Relaxed structures from a DFT study of these cases:
- an O vacancy near the interface of amorphous SiO2 on amorphous InGaZnO4
- an O vacancy with 2 N in place of 2 O beside it near the interface of amorphous SiO2 on amorphous InGaZnO4

They can include metastable forms and reference structures, such as a clean host or a free molecule. Learned potentials proposed many of the starting structures, and made any amorphous part.

A periodic cell (Ga20In20N2O147Si35Zn20, charge +2), relaxed in r2SCAN:
244
Lattice="11 0 0 0 11 0 0 0 26.3236" pbc="T T T"
Si 9.299 10.078 0.122
O 7.607 9.96 0.23
O 4.721 10.251 0.199
O 9.761 0.536 0.489
O 6.755 1.898 0.466
O 1.572 7.472 0.531
O 4.68 3.723 0.65
Zn 0.477 5.795 0.585
Zn 8.845 2.132 0.7
Ga 6.285 0.167 0.753
O 2.183 2.504 0.796
O 2.034 10.403 0.836
In 5.442 5.773 0.903
O 9.569 6.005 1.038
O 6.688 7.433 1.169
O 10.023 9.028 1.161
In 8.67 7.572 1.936
Ga 0.925 8.783 1.86
Zn 3.046 3.905 1.988
In 1.872 1.024 2.217
O 9.086 3.256 2.244
O 1.112 4.775 2.219
O 6.066 10.88 2.528
Zn 4.603 9.47 2.591
O 4.342 5.465 2.69
O 2.693 8.513 2.812
Ga 10.726 3.678 2.891
O 10.97 7.547 3.108
O 6.046 2.944 3.228
O 0.72 10.305 3.181
O 3.501 10.997 3.312
O 0.528 2.113 3.422
O 3.208 2.607 3.47
Zn 7.889 2.568 3.542
Zn 3.705 7.072 3.68
O 8.21 8.623 3.693
Ga 5.592 4.613 3.813
O 7.053 5.741 3.939
Zn 0.856 5.987 3.852
Zn 7.421 10.364 3.853
In 5.023 1.301 3.992
Ga 2.268 9.871 4.128
O 5.139 8.342 4.17
O 8.596 0.884 4.269
O 10.388 4.642 4.506
In 10.677 0.661 4.68
Zn 6.846 7.535 4.798
In 10.013 8.249 4.826
O 2.448 6.262 4.932
Ga 2.535 2.295 5.156
O 6.183 0.013 5.271
O 1.782 0.635 5.432
In 8.445 5.071 5.385
O 4.818 4.724 5.504
O 7.36 3.266 5.616
O 2.709 9.104 5.704
O 10.582 9.915 5.838
O 4.244 2.023 5.945
O 8.644 7.075 5.937
Zn 5.023 9.472 5.864
O 1.867 3.669 6.227
Ga 3.137 5.028 6.212
O 0.261 7.09 6.19
In 7.966 1.294 6.34
O 10.178 1.93 6.33
Zn 10.889 3.737 6.279
Ga 1.986 7.609 6.49
Ga 5.681 3.587 6.74
O 6.195 8.051 6.78
O 9.499 4.859 7.308
In 2.009 10.591 7.254
O 3.195 6.456 7.404
O 4.252 10.283 7.523
Ga 4.49 1.115 7.648
O 6.167 1.899 7.555
Ga 10.052 6.709 7.559
O 8.097 10.558 7.552
O 6.593 4.998 7.696
Zn 9.989 9.941 7.681
Zn 5.312 6.604 7.792
Ga 7.507 8.803 7.836
O 4.063 3.99 8.02
O 1.718 8.68 8.181
Zn 10.457 1.777 8.344
O 2.765 1.376 8.355
O 8.553 2.282 8.392
O 9.225 8.196 8.365
O 0.338 0.049 8.502
Ga 8.048 4.104 8.54
Ga 2.507 3.166 8.666
O 0.666 3.331 8.844
O 0.414 6.24 8.888
Ga 6.903 1.468 9.258
O 4.495 7.668 9.319
In 2.355 7.02 9.393
O 6.805 8.999 9.563
In 4.779 9.725 9.584
O 5.09 0.815 9.654
Ga 10.884 4.723 9.763
O 6.748 3.282 9.903
O 9.026 4.902 9.927
Zn 1.021 9.725 9.925
Zn 5.012 4.176 9.971
O 3.244 3.242 10.479
O 7.703 0.639 10.694
In 8.376 9.63 10.742
O 2.959 10.182 10.721
O 3.506 5.826 10.799
O 6.274 5.76 10.883
O 10.367 10.184 10.902
In 3.209 1.216 10.958
Ga 4.963 6.975 11.002
O 1.473 8.106 11.035
O 9.86 2.364 11.313
Ga 8.035 5.657 11.334
O 0.537 5.018 11.499
In 7.83 2.54 11.625
O 8.96 7.182 11.743
Ga 10.664 0.785 11.804
Zn 2.688 4.526 11.93
O 1.34 1.488 11.99
O 4.762 8.465 12.042
In 0.037 7.098 12.111
O 5.953 2.622 12.523
Zn 10.389 3.804 12.548
O 7.563 9.45 12.65
O 8.323 4.389 12.67
In 2.691 8.97 12.691
O 3.7 1.301 13.042
O 9.922 0.077 13.426
O 1.806 7.025 13.431
O 5.977 0.127 13.515
Zn 8.485 8.001 13.546
Ga 5.748 9.251 13.453
Si 5.208 1.564 13.565
Zn 7.936 0.12 13.677
O 10.359 8.415 13.669
O 1.352 10.173 13.754
N 2.353 4.209 13.855
In 1.904 2.004 14.011
O 8.22 2.02 14.143
O 10.832 2.712 14.109
O 10.847 5.543 14.106
Si 10.826 9.89 14.153
In 6.784 3.689 14.323
Si 1.558 5.679 14.261
O 4.045 9.297 14.397
O 6.717 8.095 14.587
O 6.126 5.521 14.695
O 5.356 2.333 14.95
Si 9.537 2.461 15.017
O 8.552 6.514 15.209
N 2.795 5.196 15.276
Si 9.749 5.429 15.35
Si 6.879 6.715 15.418
O 9.004 3.982 15.476
O 10.351 10.001 15.71
O 2.051 1.882 15.995
Si 4.054 9.665 15.999
O 5.361 10.595 16.2
O 9.807 1.52 16.282
O 7.891 10.791 16.429
O 10.765 5.67 16.522
O 2.727 10.398 16.529
Si 9.494 10.965 16.684
Si 3.295 4.829 16.927
O 4.299 8.347 16.869
O 4.315 3.601 17.015
O 6.511 6.876 16.969
Si 6.483 0.118 17.222
Si 2.417 0.875 17.172
O 6.277 1.704 17.483
O 4.098 6.016 17.713
Si 5.118 7.272 17.738
O 1.893 4.656 17.757
Si 0.449 5.356 17.939
O 3.731 1.307 18.042
Si 4.89 2.427 17.969
O 1.206 0.801 18.236
O 9.869 10.653 18.207
O 0.553 6.858 18.504
O 6.448 10.335 18.635
O 10.43 4.416 18.737
Si 10.882 0.563 19.104
O 5.625 7.892 19.164
O 10.022 1.902 19.398
O 5.277 3.065 19.407
O 2.598 7.939 19.738
Si 5.819 9.408 19.8
Si 1.162 7.23 19.934
Si 10.248 3.383 19.963
O 4.315 9.838 20.238
O 3.05 3.795 20.524
O 0.271 10.864 20.487
Si 4.645 3.764 20.704
O 1.33 5.846 20.726
O 0.192 8.243 20.721
O 0.587 3.337 20.849
O 9.005 3.904 20.866
O 5.12 5.311 20.855
Si 3.347 8.751 20.929
Si 1.736 4.377 21.23
O 6.656 9.561 21.177
Si 0.638 9.63 21.443
O 4.121 7.647 21.841
O 2.223 9.542 21.779
O 5.003 2.949 22.047
Si 5.017 6.328 22.11
O 6.526 6.789 22.414
Si 8.789 3.827 22.463
Si 6.72 10.222 22.688
O 6.028 0.691 22.776
O 7.528 2.898 22.788
O 1.928 4.54 22.815
O 10.852 9.778 22.823
O 8.931 7.939 22.868
O 8.307 10.491 22.954
Si 6.061 2.275 23.054
O 10.163 3.313 23.125
O 8.556 5.304 23.166
Si 7.872 6.797 23.267
O 4.386 5.487 23.373
Si 9.41 9.409 23.405
O 6.101 9.264 23.819
Si 2.942 5.001 23.966
O 5.641 2.643 24.586
Si 10.611 3.389 24.681
O 2.381 6.324 24.734
O 0.783 2.303 24.903
O 3.018 3.681 24.914
O 7.589 6.904 24.87
O 9.593 9.424 25
O 2.852 9.066 25.108
O 3.03 0.895 25.212
O 10.953 4.899 25.218
Si 2.286 2.343 25.503
O 9.19 3.149 25.457
In 8.727 5.239 25.672
Si 2.775 7.547 25.723
In 6.224 8.423 25.655
Si 3.137 10.438 25.956
Si 5.928 3.155 26.096
O 6.838 4.52 26.173
O 4.33 7.258 26.202

A periodic cell (Ga20In20N2O147Si35Zn20, charge +2), relaxed in r2SCAN:
244
Lattice="11 0 0 0 11 0 0 0 26.3236" pbc="T T T"
Si 9.325 10.099 0.114
O 4.719 10.283 0.142
O 7.631 9.991 0.193
O 9.786 0.56 0.485
O 6.732 1.915 0.451
O 1.56 7.483 0.522
Zn 8.848 2.152 0.617
O 4.644 3.772 0.602
Zn 0.473 5.795 0.553
Ga 6.28 0.175 0.718
O 2.142 2.517 0.726
O 2.05 10.416 0.811
In 5.426 5.818 0.933
O 9.573 6.022 1.013
O 6.677 7.479 1.172
O 10.016 9.047 1.173
Zn 3.023 3.904 1.939
In 8.669 7.577 1.92
Ga 0.913 8.771 1.864
In 1.867 1.029 2.172
O 9.095 3.25 2.186
O 1.099 4.775 2.194
O 6.044 10.855 2.49
Zn 4.578 9.451 2.593
O 4.312 5.466 2.69
O 2.677 8.504 2.82
Ga 10.721 3.668 2.866
O 10.955 7.534 3.105
O 6.025 2.932 3.187
O 0.704 10.302 3.151
O 3.485 10.98 3.307
O 0.532 2.109 3.412
O 3.185 2.585 3.408
Zn 7.871 2.555 3.455
Zn 3.664 7.057 3.709
O 8.185 8.604 3.681
Ga 5.566 4.594 3.794
Zn 0.839 5.97 3.847
Zn 7.411 10.35 3.806
O 7.029 5.719 3.909
In 5.011 1.286 3.958
Ga 2.237 9.879 4.131
O 8.568 0.886 4.207
O 5.116 8.321 4.179
O 10.37 4.617 4.489
In 10.642 0.646 4.638
Zn 6.83 7.506 4.791
In 9.985 8.232 4.817
O 2.418 6.221 4.952
Ga 2.49 2.262 5.091
O 6.186 -0.001 5.239
O 1.739 0.598 5.403
In 8.424 5.036 5.354
O 4.79 4.692 5.476
O 7.32 3.25 5.592
O 2.616 9.071 5.706
Zn 5.034 9.452 5.845
O 10.483 9.921 5.82
O 4.198 1.973 5.882
O 8.611 7.039 5.907
O 1.832 3.619 6.199
Ga 3.123 4.978 6.239
O 0.219 7.085 6.183
In 7.921 1.269 6.291
O 10.121 1.904 6.293
Zn 10.853 3.708 6.279
Ga 1.95 7.56 6.501
Ga 5.66 3.569 6.713
O 6.171 8.027 6.792
In 1.951 10.544 7.24
O 9.448 4.835 7.3
O 3.16 6.432 7.419
O 6.122 1.873 7.516
Ga 9.999 6.688 7.536
O 4.23 10.234 7.476
Ga 4.458 1.068 7.577
O 8.02 10.569 7.58
O 6.53 4.978 7.701
Zn 9.925 9.938 7.676
Zn 5.27 6.595 7.81
O 3.989 3.956 7.926
Ga 7.465 8.794 7.856
O 1.681 8.65 8.229
O 2.735 1.308 8.291
Zn 10.396 1.728 8.305
O 9.185 8.183 8.338
O 8.509 2.266 8.376
O 0.294 0.017 8.489
Ga 7.981 4.083 8.546
Ga 2.442 3.096 8.556
O 0.604 3.29 8.765
O 0.375 6.201 8.841
Ga 6.882 1.4 9.212
O 4.436 7.641 9.344
In 2.296 6.975 9.429
In 4.747 9.683 9.537
O 5.059 0.758 9.61
O 6.772 8.956 9.585
Ga 10.813 4.682 9.693
O 6.666 3.228 9.86
Zn 4.951 4.166 9.931
O 8.968 4.874 9.931
Zn 0.969 9.633 9.954
O 3.199 3.151 10.352
O 7.687 0.595 10.668
O 2.934 10.103 10.713
O 3.491 5.729 10.758
O 6.249 5.761 10.832
In 8.351 9.558 10.784
In 3.193 1.147 10.898
O 10.331 10.174 10.874
Ga 4.913 6.933 11.018
O 1.436 8.011 11.151
O 9.813 2.383 11.355
O 0.546 4.935 11.392
Ga 7.997 5.667 11.353
In 7.766 2.519 11.57
Zn 2.451 4.373 11.694
O 8.954 7.182 11.749
Ga 10.608 0.782 11.766
O 1.313 1.433 11.909
O 4.742 8.381 12.129
In 0.062 6.932 12.298
O 5.918 2.517 12.523
Zn 10.314 3.834 12.604
O 8.133 4.332 12.638
In 2.706 8.979 12.721
O 7.561 9.428 12.705
O 3.673 1.176 12.993
O 9.918 0.048 13.407
Ga 5.763 9.175 13.529
O 5.962 0.068 13.612
Si 5.158 1.489 13.565
N 2.339 4.127 13.611
O 1.969 6.957 13.58
Zn 8.521 7.967 13.582
Zn 7.929 0.12 13.701
O 10.421 5.496 13.748
O 10.405 8.405 13.704
O 1.373 10.208 13.778
In 1.853 1.863 13.945
O 10.835 2.646 14.111
O 8.208 1.996 14.229
Si 10.838 9.895 14.161
In 6.757 3.627 14.324
Si 2.347 5.627 14.341
O 4.071 9.23 14.493
O 6.772 8.013 14.624
O 5.238 2.319 14.93
O 6.253 5.447 14.898
Si 9.551 2.465 15.06
Si 9.803 5.414 15.229
O 8.65 6.55 15.426
O 9.052 3.98 15.515
Si 6.987 6.689 15.549
N 3.362 5.598 15.609
O 10.387 10.02 15.721
O 2.14 1.86 15.919
Si 4.101 9.618 16.091
O 0.092 5.544 16.19
O 9.845 1.526 16.322
O 5.417 10.537 16.294
O 7.941 10.773 16.492
O 2.781 10.386 16.593
Si 9.545 10.973 16.717
O 4.333 8.308 16.995
Si 2.481 0.901 17.144
O 4.468 3.719 17.14
O 6.594 6.94 17.084
Si 3.527 5.009 17.216
Si 6.542 0.141 17.267
O 6.341 1.744 17.439
Si 0.543 5.403 17.744
O 2.031 4.758 17.803
Si 5.259 7.353 17.91
O 3.792 1.36 18.003
Si 4.977 2.445 17.999
O 1.268 0.893 18.208
O 4.306 6.067 18.161
O 9.957 10.683 18.236
O 0.559 6.921 18.299
O 10.481 4.487 18.534
O 6.501 10.485 18.741
Si 10.95 0.658 19.088
O 10.076 1.999 19.33
O 5.798 8.023 19.284
O 5.338 2.997 19.479
O 2.585 8.07 19.585
Si 1.141 7.35 19.738
Si 10.302 3.51 19.821
Si 5.885 9.543 19.897
O 4.346 9.891 20.279
O 0.349 0.007 20.495
O 3.124 3.996 20.46
O 0.159 8.378 20.502
O 1.327 6.001 20.594
O 0.646 3.492 20.702
Si 4.697 3.791 20.721
O 9.068 4.042 20.738
Si 3.339 8.766 20.85
O 5.316 5.282 20.897
Si 1.768 4.548 21.12
O 6.708 9.713 21.266
Si 0.635 9.683 21.358
O 4.075 7.592 21.702
O 2.205 9.506 21.73
O 4.916 2.953 22.08
Si 5.042 6.354 22.081
Si 8.794 3.923 22.327
O 6.494 6.933 22.443
O 7.502 3.009 22.596
O 1.92 4.689 22.714
O 10.846 9.787 22.74
Si 6.75 10.325 22.787
O 6.061 0.786 22.885
O 8.918 8.01 22.872
Si 6.077 2.381 23.042
O 10.144 3.378 23.024
O 8.542 5.377 23.063
O 8.333 10.575 23.08
Si 7.867 6.857 23.249
O 4.385 5.532 23.342
Si 9.442 9.458 23.419
Si 2.933 5.035 23.909
O 6.088 9.341 23.865
O 5.737 2.827 24.566
Si 10.571 3.411 24.59
O 2.383 6.321 24.746
O 0.74 2.322 24.822
O 2.981 3.674 24.803
O 7.593 6.912 24.859
O 9.695 9.443 25.006
O 2.84 9.072 25.084
O 2.995 0.905 25.154
O 10.915 4.905 25.177
O 9.137 3.157 25.349
Si 2.245 2.353 25.43
In 8.72 5.254 25.654
Si 2.767 7.562 25.717
In 6.219 8.439 25.657
Si 3.133 10.455 25.914
Si 5.941 3.214 26.118
O 4.322 7.288 26.209
O 6.875 4.552 26.314

A periodic cell (Ga20In20N2O147Si35Zn20, charge +2), relaxed in r2SCAN:
244
Lattice="11 0 0 0 11 0 0 0 26.3236" pbc="T T T"
Si 9.328 10.105 0.119
O 4.734 10.28 0.142
O 7.635 9.985 0.206
O 6.735 1.909 0.412
O 9.78 0.565 0.502
O 1.577 7.476 0.518
Zn 8.842 2.16 0.619
O 4.659 3.756 0.598
Zn 0.474 5.795 0.567
Ga 6.289 0.175 0.73
O 2.169 2.505 0.748
O 2.063 10.408 0.816
In 5.434 5.805 0.914
O 9.568 6.017 1.011
O 6.668 7.477 1.165
O 10.031 9.046 1.162
In 8.664 7.585 1.895
Ga 0.939 8.764 1.859
Zn 3.037 3.894 1.958
In 1.882 1.013 2.19
O 9.091 3.237 2.203
O 1.106 4.754 2.188
O 6.068 10.851 2.505
Zn 4.618 9.437 2.618
O 4.335 5.444 2.682
O 2.729 8.495 2.812
Ga 10.735 3.638 2.857
O 10.993 7.52 3.082
O 6.051 2.901 3.192
O 0.739 10.281 3.162
O 3.509 10.981 3.315
O 0.527 2.072 3.402
Zn 7.895 2.505 3.482
O 3.207 2.598 3.462
Zn 3.704 7.041 3.703
O 8.204 8.599 3.667
Ga 5.585 4.566 3.788
Zn 7.424 10.336 3.841
O 7.049 5.684 3.899
Zn 0.845 5.95 3.851
In 5.037 1.27 3.984
Ga 2.273 9.857 4.128
O 5.163 8.294 4.199
O 8.585 0.856 4.258
O 10.409 4.57 4.487
In 10.667 0.632 4.673
Zn 6.872 7.475 4.802
In 10.005 8.218 4.786
O 2.448 6.194 4.927
Ga 2.558 2.254 5.151
In 8.451 4.981 5.323
O 6.189 10.981 5.274
O 1.779 0.609 5.434
O 4.825 4.675 5.479
O 7.324 3.205 5.62
O 2.7 9.061 5.697
O 8.633 6.994 5.849
O 10.585 9.874 5.802
O 4.271 1.972 5.944
Zn 5.057 9.416 5.884
O 0.244 7.04 6.115
Ga 3.164 4.997 6.232
O 10.12 1.879 6.332
O 1.885 3.601 6.284
Zn 10.879 3.673 6.287
In 7.918 1.245 6.364
Ga 1.96 7.559 6.471
Ga 5.675 3.538 6.73
O 6.222 8.015 6.831
O 9.471 4.787 7.246
In 2.021 10.531 7.25
O 3.208 6.457 7.388
Ga 10.026 6.633 7.481
O 4.274 10.23 7.526
O 8.121 10.512 7.541
Ga 4.538 1.054 7.653
O 6.172 1.896 7.651
O 6.54 4.931 7.749
Zn 10.002 9.867 7.654
Zn 5.308 6.579 7.822
O 4.019 3.977 7.945
Ga 7.523 8.784 7.895
O 1.652 8.628 8.153
O 2.788 1.314 8.325
Zn 10.394 1.689 8.329
O 9.236 8.118 8.29
O 0.341 0.004 8.466
O 8.514 2.241 8.489
Ga 2.432 3.119 8.477
Ga 7.99 4.057 8.591
O 0.462 6.145 8.734
O 0.594 3.247 8.771
O 4.454 7.645 9.331
In 2.306 7.011 9.385
Ga 6.913 1.5 9.454
Ga 10.835 4.691 9.639
O 6.823 9.007 9.622
In 4.787 9.679 9.598
O 5.097 0.753 9.696
O 9.008 5.03 9.789
Zn 4.942 4.168 9.905
Zn 0.888 9.642 9.921
O 6.681 3.28 10.065
O 3.155 3.166 10.313
O 2.864 10.091 10.586
O 3.478 5.757 10.738
In 3.079 1.146 10.757
O 6.262 5.823 10.806
O 10.224 10.238 10.773
O 7.636 0.678 10.975
Ga 4.903 6.95 11.02
In 8.306 9.529 10.962
O 1.383 8.041 11.08
Ga 8.04 5.765 11.22
O 9.598 2.424 11.383
O 0.53 4.924 11.351
Zn 2.418 4.364 11.648
Ga 10.426 0.825 11.708
O 8.967 7.304 11.652
O 1.189 1.372 11.804
O 4.734 8.488 12.022
In 7.524 2.673 12.066
In 0.085 6.937 12.269
O 8.341 4.536 12.526
Zn 10.259 3.883 12.554
In 2.709 9.125 12.617
O 5.544 2.564 12.743
O 3.528 0.777 12.833
O 7.567 9.356 12.919
N 3.07 4.569 13.427
O 9.875 10.979 13.35
O 2.037 7.2 13.53
Ga 5.731 9.084 13.542
O 5.905 0.009 13.612
Si 4.917 1.285 13.554
Zn 8.477 7.769 13.592
O 10.566 5.487 13.74
O 10.375 8.338 13.693
Zn 7.872 0.114 13.789
O 1.296 10.193 13.811
In 1.659 1.376 13.881
O 10.819 2.587 13.952
O 8.184 1.986 14.081
Si 10.738 9.831 14.144
Si 2.68 5.96 14.251
O 6.465 7.528 14.309
O 4.04 9.196 14.488
In 4.75 3.899 14.643
Si 9.5 2.467 14.925
O 4.506 1.904 14.977
O 6.406 4.935 14.984
Si 9.816 5.4 15.175
O 8.551 6.47 15.227
Si 6.868 6.387 15.399
O 9.211 3.951 15.499
N 3.395 5.82 15.701
O 10.277 9.957 15.698
O 1.883 1.814 15.825
Si 4.05 9.592 16.083
O 9.816 1.49 16.17
O 10.973 5.742 16.237
O 5.391 10.457 16.321
O 7.867 10.824 16.438
O 2.742 10.412 16.533
Si 9.479 10.988 16.659
O 6.487 6.854 16.899
O 4.35 3.801 17.007
O 4.243 8.286 17.009
Si 2.366 0.918 17.066
Si 6.48 0.188 17.239
O 6.198 1.788 17.315
Si 3.453 5.168 17.264
Si 0.452 5.494 17.75
O 1.962 4.864 17.803
Si 5.267 7.35 17.85
O 3.647 1.471 17.909
Si 4.865 2.511 17.909
O 1.193 0.859 18.168
O 9.862 10.722 18.192
O 4.336 6.078 18.262
O 0.467 6.977 18.383
O 10.443 4.518 18.534
O 6.49 10.617 18.75
Si 10.875 0.665 19.057
O 5.914 8.085 19.142
O 10.035 2.025 19.302
O 5.248 3.089 19.365
O 2.543 8.05 19.615
Si 10.283 3.528 19.807
Si 1.09 7.362 19.808
Si 5.905 9.573 19.84
O 4.347 9.862 20.192
O 0.285 0.018 20.465
O 3.107 4.064 20.463
O 0.136 8.402 20.582
O 0.639 3.485 20.675
Si 4.684 3.84 20.676
O 9.067 4.059 20.75
O 1.264 6.013 20.665
Si 3.334 8.783 20.831
O 5.332 5.313 20.881
Si 1.734 4.552 21.137
O 6.692 9.708 21.235
Si 0.633 9.736 21.37
O 4.096 7.626 21.69
O 2.22 9.58 21.695
O 4.948 2.956 21.997
Si 5.045 6.372 22.074
Si 8.804 3.936 22.339
O 6.498 6.936 22.461
O 7.512 3.023 22.61
O 1.895 4.642 22.735
O 6.061 0.793 22.836
O 10.865 9.85 22.766
Si 6.751 10.331 22.754
O 8.934 8.031 22.864
Si 6.076 2.387 23.003
O 10.155 3.386 23.032
O 8.335 10.587 23.037
O 8.557 5.393 23.077
O 4.362 5.529 23.308
Si 7.882 6.879 23.251
Si 9.449 9.486 23.409
Si 2.921 5.031 23.905
O 6.102 9.358 23.851
O 5.705 2.818 24.528
Si 10.586 3.417 24.598
O 2.378 6.333 24.721
O 0.753 2.327 24.842
O 2.986 3.685 24.824
O 7.617 6.941 24.862
O 9.681 9.471 24.999
O 2.851 9.075 25.082
O 3.007 0.906 25.164
O 10.927 4.912 25.182
Si 2.26 2.355 25.449
O 9.152 3.16 25.356
In 8.727 5.26 25.639
In 6.218 8.45 25.647
Si 2.775 7.559 25.704
Si 3.146 10.454 25.919
Si 5.937 3.205 26.08
O 4.332 7.273 26.181
O 6.868 4.551 26.252

A periodic cell (Ga20In20N2O147Si35Zn20, charge +2), relaxed in r2SCAN:
244
Lattice="11 0 0 0 11 0 0 0 26.3236" pbc="T T T"
Si 9.32 10.101 0.107
O 4.722 10.291 0.125
O 7.626 9.99 0.191
O 9.781 0.563 0.472
O 6.73 1.917 0.458
Zn 0.469 5.805 0.54
O 1.555 7.492 0.519
Zn 8.851 2.156 0.607
O 4.639 3.772 0.604
Ga 6.276 0.175 0.72
O 2.144 2.523 0.728
O 2.059 10.422 0.821
In 5.411 5.819 0.927
O 9.57 6.039 0.998
O 6.655 7.485 1.165
O 10.012 9.054 1.171
Zn 3.021 3.904 1.949
In 8.648 7.585 1.898
Ga 0.911 8.775 1.863
In 1.883 1.035 2.179
O 9.092 3.288 2.153
O 1.104 4.787 2.18
O 6.038 10.85 2.492
Zn 4.587 9.446 2.617
O 4.307 5.468 2.694
Ga 10.723 3.68 2.844
O 2.689 8.504 2.821
O 10.964 7.545 3.105
O 6.007 2.933 3.183
O 0.704 10.293 3.164
O 3.492 10.979 3.331
O 0.511 2.106 3.369
O 3.173 2.578 3.422
Zn 7.862 2.59 3.411
Zn 3.665 7.055 3.722
O 8.168 8.599 3.657
Ga 5.567 4.598 3.796
Zn 0.85 5.98 3.832
Zn 7.442 10.363 3.784
O 7.026 5.725 3.904
In 5.022 1.282 3.982
Ga 2.241 9.872 4.132
O 8.557 0.93 4.158
O 5.113 8.32 4.212
O 10.382 4.634 4.467
In 10.63 0.663 4.61
Zn 6.837 7.511 4.799
In 9.971 8.249 4.797
O 2.412 6.223 4.965
Ga 2.495 2.242 5.113
O 6.233 10.995 5.244
In 8.435 5.04 5.342
O 1.7 0.593 5.421
O 4.791 4.674 5.478
O 7.329 3.269 5.573
O 2.587 9.082 5.718
O 10.193 9.996 5.792
O 4.184 1.92 5.899
O 8.614 7.037 5.894
Zn 5.065 9.466 5.861
O 1.841 3.617 6.201
Ga 3.131 4.976 6.247
O 0.21 7.159 6.189
In 7.94 1.284 6.252
O 10.126 1.937 6.255
Zn 10.867 3.737 6.252
Ga 1.954 7.561 6.514
Ga 5.69 3.589 6.728
O 6.193 8.054 6.821
O 9.471 4.85 7.29
In 2.009 10.561 7.265
O 3.158 6.431 7.427
O 6.159 1.898 7.492
Ga 9.981 6.718 7.521
O 4.244 10.237 7.482
Ga 4.51 1.072 7.623
O 6.557 4.995 7.703
Zn 9.894 9.995 7.696
Zn 5.293 6.599 7.829
O 7.915 10.687 7.756
O 4.014 3.962 7.924
Ga 7.444 8.842 7.915
O 1.704 8.666 8.245
Zn 10.457 1.767 8.26
O 9.177 8.236 8.316
O 2.776 1.318 8.352
O 8.573 2.272 8.354
O 0.31 0.037 8.451
Ga 7.997 4.067 8.546
Ga 2.48 3.116 8.577
O 0.645 3.316 8.777
O 0.358 6.239 8.837
Ga 7.025 1.264 9.128
O 4.446 7.629 9.348
In 2.292 6.982 9.439
O 5.136 0.73 9.581
In 4.763 9.669 9.565
Ga 10.817 4.707 9.679
O 6.778 8.906 9.651
O 6.718 3.17 9.816
O 8.971 4.901 9.916
Zn 0.981 9.632 9.944
Zn 5.023 4.101 9.972
O 3.253 3.17 10.373
O 7.74 0.552 10.69
O 2.952 10.106 10.713
O 6.218 5.708 10.844
O 3.441 5.77 10.798
In 8.379 9.503 10.833
O 10.347 10.172 10.843
In 3.202 1.151 10.877
Ga 4.9 6.914 11.027
O 1.43 8.026 11.161
O 9.811 2.394 11.33
Ga 7.985 5.658 11.344
O 0.541 4.944 11.386
In 7.756 2.492 11.539
Ga 10.602 0.79 11.725
Zn 2.45 4.38 11.705
O 8.928 7.187 11.749
O 1.312 1.437 11.876
O 4.747 8.374 12.129
In 0.056 6.934 12.291
O 5.905 2.517 12.493
Zn 10.3 3.834 12.587
O 8.129 4.315 12.617
In 2.704 8.979 12.722
O 7.568 9.411 12.744
O 3.662 1.18 12.977
O 9.916 0.055 13.369
Si 5.15 1.49 13.543
Ga 5.759 9.173 13.534
O 5.95 0.068 13.582
N 2.318 4.125 13.622
O 1.951 6.962 13.59
Zn 8.519 7.949 13.623
Zn 7.923 0.125 13.682
O 10.401 5.501 13.736
O 10.403 8.415 13.685
O 1.369 10.226 13.769
In 1.834 1.838 13.926
O 10.827 2.649 14.097
Si 10.83 9.908 14.137
O 8.202 1.992 14.218
In 6.753 3.625 14.295
Si 2.328 5.629 14.345
O 4.06 9.233 14.488
O 6.746 8.017 14.654
O 5.239 2.32 14.908
O 6.245 5.445 14.866
Si 9.543 2.466 15.046
Si 9.79 5.412 15.219
O 8.635 6.551 15.415
O 9.039 3.98 15.501
Si 6.966 6.677 15.549
N 3.354 5.591 15.605
O 10.369 10.031 15.695
O 2.137 1.841 15.899
Si 4.095 9.616 16.087
O 0.08 5.54 16.18
O 9.837 1.532 16.312
O 5.406 10.543 16.282
O 7.931 10.778 16.483
O 2.773 10.373 16.6
Si 9.534 10.979 16.701
O 4.342 8.302 16.983
Si 2.473 0.895 17.134
O 4.462 3.718 17.138
O 6.579 6.892 17.091
Si 3.512 5.001 17.213
Si 6.531 0.142 17.257
O 6.331 1.744 17.435
Si 0.53 5.394 17.736
O 2.014 4.741 17.794
Si 5.248 7.339 17.909
O 3.781 1.358 17.995
Si 4.967 2.442 17.997
O 1.258 0.898 18.197
O 4.275 6.068 18.161
O 9.951 10.682 18.218
O 0.553 6.913 18.29
O 10.464 4.483 18.526
O 6.491 10.478 18.728
Si 10.94 0.656 19.075
O 10.064 1.995 19.323
O 5.791 8.017 19.277
O 5.327 2.99 19.479
O 2.576 8.071 19.574
Si 1.135 7.345 19.729
Si 10.288 3.506 19.814
Si 5.876 9.539 19.887
O 4.338 9.889 20.268
O 0.337 0 20.48
O 3.112 3.984 20.459
O 0.151 8.371 20.493
O 1.326 5.997 20.585
O 0.633 3.492 20.694
Si 4.686 3.786 20.72
O 9.055 4.037 20.733
Si 3.329 8.766 20.839
O 5.299 5.28 20.889
Si 1.758 4.544 21.116
Si 0.624 9.679 21.347
O 6.7 9.713 21.255
O 4.066 7.593 21.692
O 2.195 9.505 21.72
O 4.91 2.956 22.083
Si 5.031 6.354 22.073
Si 8.786 3.922 22.324
O 6.485 6.928 22.434
O 7.495 3.007 22.598
O 1.907 4.688 22.71
O 10.835 9.784 22.729
Si 6.742 10.324 22.776
O 6.053 0.785 22.879
O 8.907 8.008 22.866
Si 6.071 2.379 23.042
O 10.14 3.38 23.017
O 8.534 5.376 23.059
O 8.325 10.573 23.073
Si 7.855 6.856 23.244
O 4.371 5.537 23.336
Si 9.432 9.455 23.411
Si 2.92 5.042 23.904
O 6.079 9.337 23.851
O 5.731 2.82 24.569
Si 10.565 3.416 24.583
O 2.367 6.332 24.735
O 0.734 2.329 24.824
O 2.972 3.685 24.804
O 7.58 6.912 24.854
O 9.688 9.442 25
O 2.83 9.083 25.082
O 2.987 0.912 25.154
O 10.906 4.91 25.17
O 9.129 3.16 25.337
Si 2.24 2.361 25.432
In 8.711 5.255 25.648
In 6.203 8.445 25.648
Si 2.757 7.57 25.708
Si 3.132 10.463 25.913
Si 5.936 3.214 26.12
O 4.311 7.288 26.196
O 6.867 4.555 26.313
